Relaxed point defects in AgSbSe (Pnma)

Each is one defect in a periodic cell, named by the atoms that it adds and removes. Nearby atoms may have rearranged, and its site needn't be the most stable one. Unless it was free, the lattice is the bulk crystal's, which may come from another functional.

One interstitial Se atom (Ag16Sb16Se17), loosely relaxed in r2SCAN+rVV10:
49
Lattice="0 8.5897 -6.3514 0 -8.5897 -6.3514 -12.7042 0 0" pbc="T T T"
Se -2.04 1.062 -11.447
Se -8.9 1.009 -10.417
Sb -12.383 1.061 -10.399
Se -6.531 0.549 -10.16
Ag -4.225 -3.102 -10.006
Ag -3.772 1.047 -9.486
Ag -8.647 3.256 -9.082
Ag -8.824 -1.278 -8.976
Sb -0.222 -5.402 -8.587
Se -4.22 -5.262 -8.498
Sb -0.288 -1.073 -8.521
Sb -0.256 3.178 -8.505
Se -4.182 3.306 -8.269
Se -4.202 -1.187 -8.225
Se -10.55 -5.444 -7.606
Sb -6.582 -5.35 -7.41
Se -10.651 3.282 -7.401
Se -10.753 -1.181 -7.279
Sb -6.612 -1.119 -7.267
Sb -6.573 3.228 -7.305
Ag -2.246 -5.503 -6.776
Ag -2.222 7.596 -6.723
Ag -2.19 -1.117 -6.556
Ag -2.184 3.249 -6.576
Ag -10.496 -7.615 -6.123
Sb -5.36 -7.544 -6.043
Ag -10.619 -3.447 -5.962
Ag -10.546 1.095 -6.009
Ag -10.618 5.471 -5.979
Sb -6.2 5.447 -5.479
Sb -6.198 -3.3 -5.425
Sb -6.153 1.067 -5.415
Se -2.116 -3.358 -5.244
Se -2.177 1.068 -5.154
Se -2.125 5.45 -5.193
Se -8.547 -3.329 -4.383
Se -8.505 1.073 -4.382
Se -8.539 5.424 -4.4
Sb -12.543 -3.301 -4.074
Sb -12.523 1.063 -4.141
Sb -12.524 5.4 -4.069
Ag -4.185 -3.362 -3.676
Ag -4.213 1.07 -3.466
Ag -8.529 -1.133 -2.988
Ag -8.533 3.265 -2.948
Se -4.104 -1.217 -2.192
Sb -0.232 -1.085 -2.242
Se -10.547 -1.124 -1.302
Sb -6.496 -1.115 -1.187
